Relaxed structures from a DFT study of Pb on Ga's site in GaAlAs2 (P-4m2)

They can include metastable forms and reference structures, such as a clean host or a free molecule. Learned potentials proposed many of the starting structures, and made any amorphous part.

A periodic cell (Al12As24Ga11Pb, charge -1), relaxed in DD-RSH-CAM:
48
Lattice="-4.0142 -8.0284 -5.6691 4.0142 -8.0284 5.6691 -8.0284 4.0142 5.6691" pbc="T T T"
Al -2.038 -10.089 -2.789
Al -6.101 -5.964 -2.794
Al -2.029 -5.944 -2.81
As -1.991 -8.005 -1.498
As -2.017 -12.081 -1.396
As -6.035 -8.004 -1.44
As -5.993 -3.983 -1.376
As -1.982 -3.984 -1.379
Ga -3.978 -7.988 -0.066
Ga -0.033 -12.018 0.023
Ga -0.011 -8.031 -0.009
Ga -0.012 -4.063 0.047
Ga -7.995 -3.985 -0.003
Ga -3.988 -4.004 0.025
Pb -11.649 -4.061 0.078
As -3.99 -9.966 1.358
As -0.006 -10.019 1.408
As -0.012 -6.061 1.433
As -8.088 -6.015 1.416
As -4.032 -6.02 1.419
As -8.083 -1.972 1.413
As -4.048 -2 1.433
As -0.066 -13.823 1.599
As -0.092 -2.299 1.666
Al -6.004 -9.96 2.728
Al -2.016 -10.043 2.82
Al 1.983 -10.04 2.839
Al -6.059 -6.008 2.814
Al -2.027 -6.016 2.839
Al 1.993 -6.048 2.847
Al -6.067 -1.997 2.823
Al -2.103 -2.044 2.916
As -5.557 -12.024 3.802
As 2.05 -8.053 4.212
As -6.071 -8.018 4.22
As -2.008 -8.039 4.22
As -6.034 -4.007 4.228
As -6.06 0.008 4.239
As -2.075 -4.044 4.303
Ga 0.056 -8.067 5.607
Ga -4.034 -8.027 5.615
Ga -4.036 0.01 5.648
Ga -4.059 -4.048 5.719
Ga -0.03 -4.012 5.692
As 0.007 -6.083 7.028
As -4.056 -6.075 7.099
As -4.051 -1.992 7.076
Al -1.992 -6.078 8.412
